Relaxed structures from a DFT study of these cases:
- the reaction tBuCOOH → O2CtBu* + H* (by O-H scission, opening one of the surface's Si-O bonds; tBuCOOH = pivalic acid) on methylated amorphous SiO2 (a model of SiOCH), with 2.8 Si-CH3 and 1.4 OH per nm²
- the reaction tBuCOOH → C5H10O2(CH3)* (in which the surface's Si-C bond parts, with what it took from the surface in brackets; tBuCOOH = pivalic acid) on methylated amorphous SiO2 (a model of SiOCH), with 2.8 Si-CH3 and 1.4 OH per nm²
- the reaction OH* + tBuCOOH → O2CtBu* + H2O (tBuCOOH = pivalic acid) on methylated amorphous SiO2 (a model of SiOCH), with 2.8 Si-CH3 and 1.4 OH per nm²
- pivalic acid adsorbed on methylated amorphous SiO2 (a model of SiOCH), with 2.8 Si-CH3 and 1.4 OH per nm²

They can include metastable forms and reference structures, such as a clean host or a free molecule. Learned potentials proposed many of the starting structures, and made any amorphous part.

A slab (C9H30O58Si29), relaxed in r2SCAN+rVV10 with the first 34 atoms held:
126
Lattice="12.0481 0 0 -0.1842 12.0409 0 0 0 32.5" pbc="T T F"
H 6.495 8.504 6
H 1.397 2.37 6.221
H 5.891 4.253 6.189
H 11.44 11.547 6.236
O 0.269 11.59 6.618
O 0.771 2.226 6.933
O 8.161 3.645 7.092
H 10.634 4.226 7.212
Si 6.606 3.958 7.436
Si 6.571 8.685 7.449
Si 0.771 0.764 7.654
O 7.192 10.182 7.744
H 2.94 4.14 7.884
Si 9.444 3.98 8.027
O 5.941 2.668 8.148
O 7.549 7.546 8.092
O 5.076 8.57 8.086
O 2.237 0.405 8.21
O 6.488 5.182 8.481
O 9.145 0.083 8.704
O 11.695 0.874 8.784
O 9.067 5.368 8.81
O 3.884 10.753 8.875
O 9.703 2.679 8.951
Si 7.654 6.183 8.968
Si 7.948 10.878 9
Si 3.326 0.06 9.346
Si 10.2 1.178 9.301
Si 4.285 9.267 9.312
O 8.806 9.659 9.647
O 2.968 8.441 9.835
O 6.863 11.426 10.101
O 5.329 9.28 10.562
O 2.308 11.819 10.685
Si 3.016 4.298 9.332
O 3.019 5.893 9.472
O 4.475 1.162 9.662
Si 5.368 2.513 9.671
O 4.383 3.742 9.991
O 1.8 3.603 10.152
O 7.307 6.462 10.516
Si 2.849 7.024 10.581
O 6.537 2.626 10.812
O 10.322 1.083 10.903
Si 9.202 9.481 11.214
O 1.406 6.792 11.287
O 11.726 3.252 11.544
O 10.677 10.03 11.488
O 4.131 7.039 11.589
Si 1.296 3.315 11.668
O 9.023 7.965 11.717
Si 7.093 11.467 11.713
Si 10.468 2.322 11.936
O 9.043 3.15 11.876
Si 4.977 8.4 11.92
Si 7.58 2.41 12.04
Si 7.681 7.086 11.951
Si 1.999 0.298 12.128
O 7.933 0.844 12.063
O 8.167 10.344 12.098
O 1.971 1.931 12.213
O 0.309 11.839 12.327
O 6.416 7.96 12.515
O 1.68 4.576 12.645
Si 1.151 6.123 12.75
O 5.857 11.273 12.741
Si 11.432 10.613 12.792
O 4.012 9.249 12.898
O 8.005 5.957 13.033
O 2.736 11.605 13.239
O 11.689 6.133 13.348
O 0.286 9.365 13.287
O 10.761 1.808 13.423
O 7.071 2.753 13.542
O 1.924 7.171 13.74
H 9.222 3.882 13.752
Si 3.338 10.28 13.95
O 10.409 11.242 13.893
Si 1.13 8.479 14.349
Si 5.961 11.259 14.399
Si 10.33 0.699 14.53
O 9.156 4.27 14.634
Si 8.496 5.765 14.576
H 7.01 9.103 14.699
H 8.245 10.356 14.725
O 8.771 0.999 14.834
O 6.223 0.732 14.935
Si 7.388 1.865 14.914
Si 11.296 6.481 14.93
O 2.274 9.486 14.885
O 9.704 6.801 14.958
C 7.236 10.112 15.047
O 4.498 10.773 14.957
H 6.213 5.487 15.421
O 0.053 7.853 15.38
H 11.409 4.165 15.748
C 7.094 6.053 15.727
H 6.833 7.113 15.715
O 11.129 0.89 15.902
H 0.044 0.741 15.985
H 0.881 5.043 16.015
C 11.839 5.121 16.043
H 7.203 10.119 16.139
O 1.793 0.511 16.193
H 3.845 11.914 16.251
C 7.232 2.772 16.499
H 6.344 3.404 16.51
H 8.106 3.375 16.728
H 7.344 5.786 16.754
O 3.862 0.446 17.029
C 2.598 0.854 17.043
H 2.876 3.538 17.013
H 11.553 5.328 17.076
H 7.109 2.017 17.28
H 0.497 2.625 17.352
H 4.209 2.855 17.961
C 3.141 3.072 17.965
C 2.318 1.795 18.204
C 0.834 2.133 18.263
H 0.224 1.239 18.402
H 2.932 3.788 18.763
H 0.652 2.807 19.103
H 3.829 0.907 19.503
C 2.763 1.13 19.513
H 2.216 0.201 19.686
H 2.555 1.806 20.346

A slab (C9H30O58Si29), relaxed in r2SCAN+rVV10 with the first 34 atoms held:
126
Lattice="12.0481 0 0 -0.1842 12.0409 0 0 0 32.5" pbc="T T F"
H 6.495 8.504 6
H 1.397 2.37 6.221
H 5.891 4.253 6.189
H 11.44 11.547 6.236
O 0.269 11.59 6.618
O 0.771 2.226 6.933
O 8.161 3.645 7.092
H 10.634 4.226 7.212
Si 6.606 3.958 7.436
Si 6.571 8.685 7.449
Si 0.771 0.764 7.654
O 7.192 10.182 7.744
H 2.94 4.14 7.884
Si 9.444 3.98 8.027
O 5.941 2.668 8.148
O 7.549 7.546 8.092
O 5.076 8.57 8.086
O 2.237 0.405 8.21
O 6.488 5.182 8.481
O 9.145 0.083 8.704
O 11.695 0.874 8.784
O 9.067 5.368 8.81
O 3.884 10.753 8.875
O 9.703 2.679 8.951
Si 7.654 6.183 8.968
Si 7.948 10.878 9
Si 3.326 0.06 9.346
Si 10.2 1.178 9.301
Si 4.285 9.267 9.312
O 8.806 9.659 9.647
O 2.968 8.441 9.835
O 6.863 11.426 10.101
O 5.329 9.28 10.562
O 2.308 11.819 10.685
Si 3.017 4.3 9.329
O 3.022 5.894 9.462
O 4.474 1.163 9.664
Si 5.368 2.514 9.67
O 4.38 3.741 9.993
O 1.8 3.604 10.149
O 7.311 6.467 10.515
Si 2.857 7.021 10.577
O 6.537 2.637 10.807
O 10.323 1.079 10.903
Si 9.208 9.489 11.213
O 1.415 6.777 11.282
O 10.684 10.044 11.478
O 11.74 3.227 11.552
O 4.142 7.03 11.579
Si 1.304 3.313 11.664
O 9.028 7.973 11.718
Si 7.093 11.468 11.715
Si 10.466 2.313 11.941
O 9.047 3.151 11.871
Si 7.684 7.095 11.95
Si 4.976 8.398 11.918
O 7.929 0.851 12.048
Si 7.58 2.415 12.034
Si 2.015 0.29 12.137
O 8.177 10.353 12.097
O 2.027 1.941 12.22
O 0.321 11.852 12.334
O 6.417 7.965 12.516
O 1.692 4.566 12.65
Si 1.16 6.119 12.749
O 5.865 11.269 12.747
Si 11.437 10.621 12.788
O 3.986 9.239 12.876
O 8.012 5.961 13.027
O 2.764 11.611 13.245
O 11.696 6.124 13.339
O 0.284 9.366 13.276
O 10.748 1.806 13.43
O 7.064 2.758 13.533
H 9.222 3.876 13.73
O 1.928 7.172 13.734
O 10.412 11.243 13.888
H 3.073 2.464 13.972
Si 3.359 10.273 13.959
Si 1.131 8.482 14.339
Si 5.96 11.253 14.414
Si 10.299 0.693 14.527
O 9.174 4.266 14.613
Si 8.503 5.756 14.568
H 7.037 9.119 14.724
H 8.269 10.375 14.724
O 8.73 0.96 14.79
O 6.191 0.74 14.928
Si 7.37 1.855 14.898
O 3.351 2.653 14.888
Si 11.303 6.473 14.922
O 2.264 9.498 14.88
O 9.712 6.789 14.961
O 4.527 10.714 14.957
C 7.263 10.133 15.058
O 1.536 1.419 15.249
H 6.231 5.43 15.408
O 0.056 7.848 15.368
C 2.472 2.059 15.696
C 7.092 6.026 15.712
H 6.799 7.078 15.68
H 11.413 4.156 15.754
O 11.065 0.89 15.92
H -0.016 1.028 15.852
H 0.909 5.014 15.924
C 11.872 5.108 16.019
H 7.239 10.148 16.15
C 7.294 2.753 16.495
H 6.419 3.398 16.564
H 8.188 3.342 16.68
H 7.342 5.783 16.746
H 4.735 1.242 16.876
H 4.261 3.791 16.877
H 11.651 5.328 17.066
C 2.794 2.205 17.17
H 3.432 0.119 17.272
H 7.209 1.995 17.277
H 2.648 4.375 17.294
C 3.836 1.112 17.477
C 3.377 3.585 17.479
H 0.747 2.681 17.742
H 1.136 0.961 17.837
C 1.531 1.964 17.994
H 4.102 1.167 18.534
H 3.659 3.627 18.532
H 1.769 2.074 19.053

A slab (C9H30O58Si29), relaxed in r2SCAN+rVV10 with the first 34 atoms held:
126
Lattice="12.0481 0 0 -0.1842 12.0409 0 0 0 32.5" pbc="T T F"
H 6.495 8.504 6
H 1.397 2.37 6.221
H 5.891 4.253 6.189
H 11.44 11.547 6.236
O 0.269 11.59 6.618
O 0.771 2.226 6.933
O 8.161 3.645 7.092
H 10.634 4.226 7.212
Si 6.606 3.958 7.436
Si 6.571 8.685 7.449
Si 0.771 0.764 7.654
O 7.192 10.182 7.744
H 2.94 4.14 7.884
Si 9.444 3.98 8.027
O 5.941 2.668 8.148
O 7.549 7.546 8.092
O 5.076 8.57 8.086
O 2.237 0.405 8.21
O 6.488 5.182 8.481
O 9.145 0.083 8.704
O 11.695 0.874 8.784
O 9.067 5.368 8.81
O 3.884 10.753 8.875
O 9.703 2.679 8.951
Si 7.654 6.183 8.968
Si 7.948 10.878 9
Si 3.326 0.06 9.346
Si 10.2 1.178 9.301
Si 4.285 9.267 9.312
O 8.806 9.659 9.647
O 2.968 8.441 9.835
O 6.863 11.426 10.101
O 5.329 9.28 10.562
O 2.308 11.819 10.685
Si 3.008 4.296 9.33
O 3.002 5.891 9.462
O 4.472 1.165 9.662
Si 5.363 2.518 9.667
O 4.378 3.747 9.989
O 1.798 3.592 10.152
O 7.307 6.463 10.516
Si 2.847 7.021 10.575
O 6.536 2.642 10.797
O 10.318 1.085 10.903
Si 9.202 9.488 11.218
O 1.405 6.789 11.286
O 11.728 3.247 11.548
O 10.679 10.023 11.513
O 4.137 7.024 11.574
Si 1.298 3.306 11.669
O 9.016 7.973 11.719
Si 7.09 11.475 11.713
Si 10.461 2.326 11.935
O 9.038 3.16 11.872
Si 4.972 8.391 11.911
Si 7.571 2.425 12.028
Si 7.677 7.092 11.951
Si 1.998 0.288 12.133
O 7.921 0.86 12.051
O 8.173 10.36 12.098
O 1.975 1.924 12.22
O 0.304 11.842 12.329
O 6.409 7.961 12.518
O 1.685 4.569 12.644
Si 1.154 6.115 12.747
O 5.858 11.279 12.742
Si 11.43 10.621 12.814
O 3.978 9.237 12.859
O 8.009 5.965 13.034
O 0.296 9.385 13.323
O 2.719 11.59 13.259
O 10.743 1.816 13.424
O 11.694 6.123 13.352
O 7.037 2.778 13.519
H 9.219 3.885 13.736
O 1.928 7.164 13.734
Si 3.355 10.261 13.947
O 10.408 11.258 13.913
Si 1.139 8.467 14.357
Si 5.952 11.272 14.406
Si 10.277 0.717 14.527
O 9.16 4.269 14.621
Si 8.504 5.766 14.574
H 7.035 9.146 14.743
H 8.265 10.402 14.719
O 8.71 1.007 14.779
O 6.166 0.76 14.922
Si 7.339 1.884 14.889
Si 11.307 6.461 14.938
O 2.31 9.444 14.905
O 4.522 10.718 14.939
O 9.718 6.792 14.966
C 7.262 10.166 15.061
H 3.621 1.779 15.234
H 1.904 2.223 15.305
H 6.222 5.491 15.42
O 0.072 7.831 15.392
H 11.425 4.138 15.749
C 7.103 6.058 15.726
H 6.843 7.118 15.709
O 11.026 0.945 15.922
C 2.844 2.228 15.858
H 11.922 0.556 16.027
H 0.893 5.019 16.019
C 11.851 5.096 16.045
H 3.122 3.266 16.057
H 7.244 10.197 16.153
O 1.131 11.824 16.177
C 7.231 2.788 16.48
H 6.328 3.395 16.54
H 8.1 3.412 16.666
H 7.352 5.794 16.754
C 2.284 0.063 16.864
H 2.57 10.31 16.978
H 11.562 5.3 17.078
C 2.706 1.481 17.195
H 7.171 2.031 17.266
H 4.828 1.065 17.374
O 2.876 11.148 17.368
H 0.637 2.121 17.49
C 4.027 1.519 17.958
C 1.584 2.118 18.03
H 4.295 2.559 18.158
H 1.855 3.152 18.253
H 3.956 0.995 18.911
H 1.448 1.591 18.977

A slab (C9H30O58Si29), relaxed in r2SCAN+rVV10 with the first 34 atoms held:
126
Lattice="12.0481 0 0 -0.1842 12.0409 0 0 0 32.5" pbc="T T F"
H 6.495 8.504 6
H 1.397 2.37 6.221
H 5.891 4.253 6.189
H 11.44 11.547 6.236
O 0.269 11.59 6.618
O 0.771 2.226 6.933
O 8.161 3.645 7.092
H 10.634 4.226 7.212
Si 6.606 3.958 7.436
Si 6.571 8.685 7.449
Si 0.771 0.764 7.654
O 7.192 10.182 7.744
H 2.94 4.14 7.884
Si 9.444 3.98 8.027
O 5.941 2.668 8.148
O 7.549 7.546 8.092
O 5.076 8.57 8.086
O 2.237 0.405 8.21
O 6.488 5.182 8.481
O 9.145 0.083 8.704
O 11.695 0.874 8.784
O 9.067 5.368 8.81
O 3.884 10.753 8.875
O 9.703 2.679 8.951
Si 7.654 6.183 8.968
Si 7.948 10.878 9
Si 3.326 0.06 9.346
Si 10.2 1.178 9.301
Si 4.285 9.267 9.312
O 8.806 9.659 9.647
O 2.968 8.441 9.835
O 6.863 11.426 10.101
O 5.329 9.28 10.562
O 2.308 11.819 10.685
Si 3.003 4.294 9.334
O 2.993 5.889 9.48
O 4.475 1.165 9.665
Si 5.368 2.52 9.678
O 4.376 3.746 9.989
O 1.791 3.588 10.156
O 7.309 6.465 10.517
Si 2.851 7.025 10.589
O 6.52 2.654 10.843
O 10.311 1.083 10.904
Si 9.223 9.472 11.203
O 1.418 6.802 11.319
O 10.717 9.989 11.436
O 11.717 3.243 11.563
O 4.152 7.03 11.577
Si 1.289 3.303 11.673
O 9.029 7.962 11.723
Si 7.101 11.448 11.716
O 9.035 3.133 11.937
Si 7.667 7.111 11.949
Si 4.966 8.414 11.913
O 7.902 0.844 12.045
Si 10.464 2.305 11.957
Si 2.018 0.29 12.136
Si 7.558 2.404 12.076
O 8.23 10.374 12.089
O 1.969 1.922 12.221
O 0.331 11.811 12.311
O 6.427 8.028 12.485
O 1.675 4.563 12.649
Si 11.486 10.551 12.736
Si 1.147 6.108 12.768
O 3.941 9.241 12.847
O 5.891 11.202 12.758
O 7.914 5.981 13.056
O 0.356 9.308 13.2
O 2.743 11.617 13.276
O 10.802 1.743 13.421
O 11.68 6.128 13.353
O 7.059 2.71 13.597
H 9.136 3.929 13.765
O 1.93 7.125 13.785
H 5.331 6.212 13.851
O 10.481 11.142 13.877
Si 3.35 10.266 13.959
Si 1.14 8.458 14.337
Si 5.989 11.18 14.427
Si 10.336 0.596 14.47
O 9.088 4.32 14.648
Si 8.439 5.814 14.59
H 8.278 10.255 14.623
O 8.772 0.865 14.692
H 5.586 4.261 14.831
C 5.081 6.601 14.839
Si 7.423 1.761 14.939
Si 11.248 6.507 14.921
O 9.658 6.845 14.916
H 5.282 7.67 14.853
H 7.046 9.033 14.917
O 2.255 9.489 14.887
O 4.545 10.647 14.949
O 6.232 0.662 14.951
H 4.018 6.438 15.002
C 7.308 10.08 15.079
O 0.011 7.889 15.344
O 7.298 6.117 15.676
H 11.369 4.207 15.789
O 5.63 4.488 15.768
O 11.101 0.793 15.881
C 5.889 5.861 15.881
H 11.838 0.22 16.095
H 0.803 5.124 16.125
C 11.76 5.18 16.083
H 7.396 10.236 16.157
C 7.526 2.492 16.613
H 7.991 3.47 16.658
H 5.362 8.422 16.908
H 6.534 2.554 17.055
H 11.405 5.401 17.092
H 3.46 6.799 17.069
H 8.127 1.789 17.197
C 5.571 6.285 17.341
H 3.758 5.077 17.384
H 7 7.925 17.372
C 4.077 6.091 17.626
C 5.938 7.756 17.554
H 7.446 5.497 18.117
H 6.081 4.381 18.267
C 6.377 5.427 18.319
H 5.719 8.033 18.587
H 3.889 6.263 18.688
H 6.2 5.781 19.337

A slab (C9H30O58Si29), relaxed in r2SCAN+rVV10 with the first 34 atoms held:
126
Lattice="12.0481 0 0 -0.1842 12.0409 0 0 0 32.5" pbc="T T F"
H 6.495 8.504 6
H 1.397 2.37 6.221
H 5.891 4.253 6.189
H 11.44 11.547 6.236
O 0.269 11.59 6.618
O 0.771 2.226 6.933
O 8.161 3.645 7.092
H 10.634 4.226 7.212
Si 6.606 3.958 7.436
Si 6.571 8.685 7.449
Si 0.771 0.764 7.654
O 7.192 10.182 7.744
H 2.94 4.14 7.884
Si 9.444 3.98 8.027
O 5.941 2.668 8.148
O 7.549 7.546 8.092
O 5.076 8.57 8.086
O 2.237 0.405 8.21
O 6.488 5.182 8.481
O 9.145 0.083 8.704
O 11.695 0.874 8.784
O 9.067 5.368 8.81
O 3.884 10.753 8.875
O 9.703 2.679 8.951
Si 7.654 6.183 8.968
Si 7.948 10.878 9
Si 3.326 0.06 9.346
Si 10.2 1.178 9.301
Si 4.285 9.267 9.312
O 8.806 9.659 9.647
O 2.968 8.441 9.835
O 6.863 11.426 10.101
O 5.329 9.28 10.562
O 2.308 11.819 10.685
Si 3.017 4.306 9.327
O 3.046 5.902 9.451
O 4.477 1.16 9.661
Si 5.367 2.513 9.67
O 4.373 3.735 9.995
O 1.786 3.642 10.15
O 7.311 6.468 10.516
Si 2.865 7.019 10.573
O 6.534 2.638 10.81
O 10.33 1.087 10.902
Si 9.21 9.489 11.212
O 1.426 6.756 11.279
O 10.688 10.041 11.471
O 11.734 3.249 11.563
O 4.144 7.033 11.583
Si 1.302 3.318 11.662
O 9.029 7.974 11.719
Si 7.096 11.471 11.715
Si 10.466 2.323 11.938
O 9.044 3.159 11.866
Si 4.978 8.402 11.919
O 7.938 0.853 12.041
Si 7.582 2.416 12.032
Si 7.684 7.097 11.951
Si 2.016 0.301 12.135
O 8.179 10.354 12.096
O 2.014 1.942 12.183
O 0.324 11.85 12.34
O 6.418 7.97 12.517
O 1.709 4.556 12.672
Si 1.174 6.113 12.752
Si 11.441 10.616 12.78
O 5.871 11.284 12.755
O 3.992 9.248 12.875
O 8.007 5.967 13.032
O 2.761 11.621 13.248
O 11.711 6.119 13.342
O 0.288 9.359 13.269
O 10.735 1.803 13.425
O 7.073 2.753 13.537
H 9.226 3.886 13.718
O 1.941 7.174 13.73
O 10.406 11.231 13.876
Si 3.359 10.283 13.954
Si 1.139 8.483 14.334
H 2.969 3.077 14.359
Si 5.959 11.265 14.421
Si 10.294 0.681 14.514
O 9.192 4.276 14.601
Si 8.516 5.763 14.568
H 8.26 10.358 14.711
O 8.728 0.941 14.794
H 7.008 9.123 14.755
O 6.188 0.75 14.949
Si 7.377 1.854 14.905
Si 11.314 6.473 14.923
O 2.267 9.503 14.874
O 9.725 6.798 14.952
O 4.524 10.726 14.957
O 1.486 1.574 15.138
C 7.257 10.139 15.065
O 3.267 2.898 15.268
O 0.069 7.849 15.367
H 6.254 5.442 15.46
H 11.476 4.148 15.721
C 7.126 6.037 15.736
H 6.837 7.09 15.707
H -0.001 1.049 15.765
C 2.415 2.013 15.793
O 11.091 0.873 15.895
H 0.919 5.068 16.015
C 11.874 5.114 16.031
H 7.252 10.174 16.158
C 7.339 2.768 16.493
H 6.478 3.43 16.567
H 8.25 3.338 16.655
H 7.403 5.799 16.763
H 2.878 11.598 16.87
H 4.81 1.433 17.067
H 11.571 5.3 17.064
C 2.664 1.664 17.246
H 1.17 11.957 17.168
H 7.251 2.02 17.285
C 2.375 0.174 17.451
H 4.309 3.05 17.58
C 4.092 1.986 17.673
H 0.633 2.288 17.77
H 1.845 3.575 17.927
C 1.662 2.507 18.059
H 2.322 11.971 18.506
H 4.227 1.7 18.718
H 1.781 2.268 19.118

A slab (C9H30O58Si29), relaxed in r2SCAN+rVV10 with the first 34 atoms held:
126
Lattice="12.0481 0 0 -0.1842 12.0409 0 0 0 32.5" pbc="T T F"
H 6.495 8.504 6
H 1.397 2.37 6.221
H 5.891 4.253 6.189
H 11.44 11.547 6.236
O 0.269 11.59 6.618
O 0.771 2.226 6.933
O 8.161 3.645 7.092
H 10.634 4.226 7.212
Si 6.606 3.958 7.436
Si 6.571 8.685 7.449
Si 0.771 0.764 7.654
O 7.192 10.182 7.744
H 2.94 4.14 7.884
Si 9.444 3.98 8.027
O 5.941 2.668 8.148
O 7.549 7.546 8.092
O 5.076 8.57 8.086
O 2.237 0.405 8.21
O 6.488 5.182 8.481
O 9.145 0.083 8.704
O 11.695 0.874 8.784
O 9.067 5.368 8.81
O 3.884 10.753 8.875
O 9.703 2.679 8.951
Si 7.654 6.183 8.968
Si 7.948 10.878 9
Si 3.326 0.06 9.346
Si 10.2 1.178 9.301
Si 4.285 9.267 9.312
O 8.806 9.659 9.647
O 2.968 8.441 9.835
O 6.863 11.426 10.101
O 5.329 9.28 10.562
O 2.308 11.819 10.685
Si 3.016 4.297 9.332
O 3.019 5.892 9.472
O 4.475 1.162 9.662
Si 5.368 2.513 9.671
O 4.383 3.742 9.991
O 1.801 3.601 10.151
O 7.308 6.46 10.516
Si 2.849 7.024 10.581
O 6.536 2.623 10.814
O 10.322 1.084 10.903
Si 9.201 9.481 11.214
O 1.406 6.792 11.286
O 11.726 3.253 11.543
O 10.676 10.03 11.489
O 4.131 7.038 11.589
Si 1.296 3.315 11.666
O 9.024 7.965 11.716
Si 7.093 11.468 11.713
Si 10.467 2.324 11.933
O 9.041 3.152 11.873
Si 4.979 8.398 11.919
Si 7.58 2.41 12.041
Si 7.683 7.085 11.951
Si 1.999 0.297 12.127
O 7.937 0.844 12.064
O 8.165 10.342 12.097
O 1.97 1.93 12.212
O 0.309 11.839 12.33
O 6.417 7.958 12.515
O 1.682 4.575 12.642
Si 1.152 6.121 12.749
O 5.857 11.282 12.745
Si 11.432 10.612 12.793
O 4.018 9.248 12.9
O 8.009 5.957 13.033
O 2.739 11.601 13.233
O 0.284 9.366 13.292
O 10.756 1.811 13.421
O 11.691 6.13 13.35
O 7.074 2.751 13.544
O 1.926 7.17 13.737
H 9.227 3.881 13.753
Si 3.339 10.279 13.948
O 10.406 11.242 13.892
Si 1.132 8.476 14.349
Si 5.96 11.265 14.403
Si 10.33 0.701 14.528
O 9.158 4.268 14.636
Si 8.5 5.765 14.577
H 7.009 9.108 14.698
H 8.244 10.36 14.725
O 8.776 1.006 14.847
O 6.225 0.734 14.947
Si 7.39 1.869 14.92
Si 11.3 6.476 14.933
O 2.279 9.48 14.884
O 9.709 6.799 14.96
C 7.235 10.116 15.048
O 4.497 10.776 14.958
H 6.217 5.487 15.42
O 0.058 7.849 15.382
H 11.423 4.158 15.748
C 7.097 6.055 15.725
H 6.834 7.114 15.709
H 0.062 0.653 15.938
O 11.157 0.886 15.888
H 0.887 5.043 16.025
C 11.845 5.117 16.046
O 1.744 0.306 16.118
H 7.203 10.12 16.14
H 3.789 11.768 16.326
C 7.235 2.776 16.506
H 6.337 3.394 16.528
H 8.101 3.393 16.726
H 7.345 5.792 16.754
C 2.414 0.462 17.127
H 11.551 5.32 17.078
O 3.695 0.124 17.181
H 7.133 2.02 17.288
H 0.523 2.388 17.35
H 2.091 3.108 17.757
C 1.304 2.436 18.107
H 11.985 0.061 18.151
C 1.868 1.043 18.423
C 0.734 0.118 18.892
H 0.876 2.863 19.017
H 0.922 11.151 19.087
H 3.761 1.793 19.197
C 2.938 1.146 19.507
H 3.354 0.169 19.753
H 0.315 0.512 19.82
H 2.492 1.568 20.409

A slab (C9H28O57Si29), relaxed in r2SCAN+rVV10 with the first 34 atoms held:
123
Lattice="12.0481 0 0 -0.1842 12.0409 0 0 0 32.5" pbc="T T F"
H 6.495 8.504 6
H 1.397 2.37 6.221
H 5.891 4.253 6.189
H 11.44 11.547 6.236
O 0.269 11.591 6.618
O 0.771 2.226 6.933
O 8.161 3.645 7.092
H 10.633 4.226 7.212
Si 6.606 3.958 7.436
Si 6.571 8.685 7.449
Si 0.771 0.764 7.654
O 7.192 10.182 7.744
H 2.94 4.14 7.884
Si 9.444 3.98 8.027
O 5.941 2.668 8.148
O 7.549 7.546 8.092
O 5.076 8.57 8.086
O 2.237 0.405 8.21
O 6.488 5.182 8.481
O 9.145 0.083 8.704
O 11.695 0.874 8.784
O 9.067 5.368 8.81
O 3.884 10.753 8.875
O 9.703 2.679 8.951
Si 7.654 6.183 8.968
Si 7.948 10.878 9.001
Si 3.326 0.06 9.347
Si 10.2 1.178 9.301
Si 4.285 9.267 9.312
O 8.806 9.659 9.647
O 2.968 8.441 9.835
O 6.863 11.426 10.101
O 5.329 9.28 10.562
O 2.308 11.819 10.685
Si 3.018 4.3 9.333
O 3.016 5.895 9.475
O 4.474 1.163 9.663
Si 5.37 2.513 9.674
O 4.387 3.744 9.99
O 1.804 3.607 10.159
O 7.302 6.466 10.515
Si 2.851 7.026 10.586
O 6.533 2.619 10.826
O 10.332 1.087 10.903
Si 9.21 9.471 11.204
O 1.412 6.795 11.302
O 10.702 10.001 11.431
O 11.73 3.262 11.555
O 4.135 7.039 11.59
Si 1.301 3.323 11.675
O 9.021 7.961 11.718
Si 7.103 11.461 11.715
Si 10.47 2.332 11.928
O 9.045 3.153 11.867
Si 4.969 8.408 11.922
Si 7.587 2.404 12.047
Si 7.671 7.091 11.952
Si 2.005 0.301 12.129
O 7.951 0.84 12.061
O 8.192 10.348 12.09
O 1.969 1.934 12.217
O 0.311 11.841 12.319
O 6.411 7.973 12.516
O 1.683 4.58 12.658
Si 11.451 10.586 12.733
Si 1.158 6.129 12.767
O 5.879 11.266 12.751
O 3.98 9.26 12.871
O 7.987 5.961 13.034
O 0.318 9.357 13.234
O 2.735 11.628 13.26
O 10.757 1.8 13.418
O 11.696 6.145 13.364
O 7.114 2.735 13.563
H 9.223 3.906 13.726
O 1.934 7.174 13.76
O 10.373 11.191 13.803
Si 3.356 10.294 13.958
Si 1.141 8.496 14.336
Si 10.318 0.632 14.443
Si 5.974 11.241 14.419
O 9.203 4.299 14.608
Si 8.504 5.776 14.572
H 7.017 9.086 14.724
H 8.267 10.321 14.711
O 8.805 0.953 14.862
Si 7.42 1.842 14.936
Si 11.286 6.526 14.936
O 9.693 6.839 14.941
O 2.263 9.518 14.882
O 6.255 0.717 14.95
O 4.528 10.733 14.951
C 7.26 10.097 15.054
H 6.244 5.426 15.445
O 0.035 7.913 15.359
H 1.878 0.934 15.48
O 11.384 0.615 15.691
C 7.106 6.028 15.735
H 6.804 7.077 15.714
H 11.415 4.245 15.842
H 1.795 2.655 15.893
H 0.877 5.157 16.092
C 11.833 5.216 16.098
H 7.245 10.115 16.147
C 1.922 1.649 16.301
C 7.315 2.751 16.52
H 6.421 3.37 16.574
C 11.538 1.48 16.729
H 2.916 1.587 16.75
H 8.199 3.352 16.711
H 7.376 5.78 16.762
H 0.803 11.228 17.028
O 10.67 2.243 17.061
H 11.523 5.454 17.118
H 7.244 1.993 17.304
C 0.86 1.339 17.368
C 0.851 11.934 17.856
H 0.844 3.344 18.193
H 1.828 11.836 18.334
C 0.972 2.316 18.533
H 0.085 11.666 18.587
H 1.956 2.222 18.994
H 0.212 2.118 19.289
